Relaxed surfaces of VTa3P4 (Pmm2)

Miller indices refer to the conventional cell with roughly a = 3.3 Å, b = 3.3 Å, c = 11.1 Å. A slab's termination, or an adsorbate's site, needn't be the most stable one. Unless it was free, the lattice is the bulk crystal's, which may come from another functional.

A (001) slab (4 P, 3 Ta and 1 V atoms), relaxed in PBEsol with the first 4 atoms held:
8
Lattice="3.2566 0 0 0 3.2852 0 0 0 24.2518" pbc="T T F"
P 0 0 10.307
Ta 1.628 1.643 11.264
P 0 1.643 13.161
Ta 1.628 0 14.117
P 1.628 0 7.435
Ta 0 1.643 8.404
P 1.628 1.643 16.102
V 0 0 16.504

A (103) slab (20 P, 15 Ta and 5 V atoms), relaxed in PBEsol with the first 12 atoms held:
40
Lattice="3.2852 0 0 0 14.789 0 0 0 26.0221" pbc="T T F"
P 0 1.307 11.142
P 1.643 8.81 11.238
Ta 1.643 12.527 12.34
Ta 0 5.244 12.437
P 0 10.725 12.923
Ta 1.643 0.951 12.997
P 1.643 3.45 13.028
V 0 8.335 12.988
P 0 13.945 13.587
P 1.643 6.659 13.682
Ta 1.643 10.376 14.784
Ta 0 3.092 14.882
Ta 0 9.608 7.68
P 0 14.761 7.781
Ta 1.643 1.867 7.876
P 1.643 7.767 7.898
Ta 1.643 5.36 8.222
V 0 12.444 8.294
P 0 3.583 8.486
P 1.643 10.924 8.898
Ta 1.643 14.675 9.842
Ta 0 7.458 9.895
Ta 1.643 3.118 10.497
P 0 12.878 10.514
P 1.643 5.653 10.589
V 0 10.468 10.587
V 0 6.212 15.408
P 0 8.575 15.39
P 1.643 1.288 15.496
Ta 1.643 13.599 15.468
P 1.643 4.568 16.019
P 0 11.792 15.993
Ta 1.643 8.236 17.259
Ta 0 0.902 17.366
V 0 4.06 17.64
P 0 6.402 17.825
Ta 1.643 11.378 17.779
P 1.643 13.86 18.008
P 1.643 2.56 18.375
P 0 9.708 18.523

A (112) slab (20 P, 15 Ta and 5 V atoms), relaxed in PBEsol with the first 8 atoms held:
40
Lattice="4.6258 0 0 -0.0405 12.0276 0 0 0 23.8688" pbc="T T F"
P 3.479 11.42 11.72
P 0.04 2.474 11.751
P 3.5 5.554 11.781
P 0.02 8.621 11.806
Ta 1.207 0.286 12.092
Ta 2.353 3.358 12.119
Ta 1.187 6.436 12.149
V 2.333 9.359 12.114
P 3.417 1.124 7.386
P 0.077 4.242 7.364
P 3.429 7.346 7.391
P 0.038 10.398 7.575
Ta 1.134 2.042 7.894
Ta 2.368 5.143 7.902
Ta 1.144 8.219 7.946
V 2.325 11.103 8.038
P 1.176 0.28 9.599
P 2.316 3.364 9.592
P 1.201 6.431 9.631
P 2.293 9.475 9.706
Ta 3.49 1.184 9.936
Ta 0.013 4.25 9.94
Ta 3.509 7.318 9.97
V -0.005 10.239 9.996
P 2.411 7.756 13.841
P 1.179 10.537 13.822
P 2.395 1.578 13.851
P 1.188 4.65 13.881
Ta 0.069 2.452 14.328
Ta 3.514 5.539 14.346
V 0.076 8.491 14.254
Ta 3.502 11.428 14.297
V 2.385 7.579 16.078
Ta 2.312 1.588 16.228
P 0.11 6.896 16.191
P 3.557 9.621 16.183
Ta 1.262 10.549 16.193
P 0.027 0.677 16.284
P 3.563 3.753 16.285
Ta 1.274 4.671 16.256

A (013) slab (20 P, 15 Ta and 5 V atoms), relaxed in PBEsol with the first 12 atoms held:
40
Lattice="3.2566 0 0 0 14.8459 0 0 0 25.9959" pbc="T T F"
P 1.628 0.872 11.069
P 0 8.175 11.175
V 0 4.362 12.364
Ta 1.628 11.775 12.373
Ta 0 1.238 12.94
Ta 1.628 8.551 13.038
P 0 13.582 12.965
P 1.628 6.051 13.061
P 1.628 3.053 13.526
P 0 10.356 13.632
V 0 6.543 14.821
Ta 1.628 13.956 14.83
Ta 1.628 7.371 7.566
P 0 9.216 7.831
P 1.628 1.901 7.963
V 0 0.18 8.067
Ta 1.628 4.298 8.235
Ta 0 11.638 8.172
P 1.628 13.407 8.4
P 0 6.025 8.766
Ta 1.628 9.526 9.839
V 0 2.204 9.882
P 0 11.334 10.532
Ta 0 13.877 10.452
P 1.628 3.871 10.615
Ta 1.628 6.379 10.61
Ta 0 3.403 15.419
P 0 0.923 15.46
P 1.628 8.219 15.515
Ta 1.628 10.715 15.492
P 1.628 5.228 15.927
P 0 12.531 16.038
Ta 1.628 1.322 17.338
V 0 8.721 17.263
Ta 0 5.642 17.725
Ta 1.628 12.934 17.83
P 0 3.173 17.957
P 1.628 10.419 17.985
P 1.628 7.338 18.415
P 0 14.628 18.549
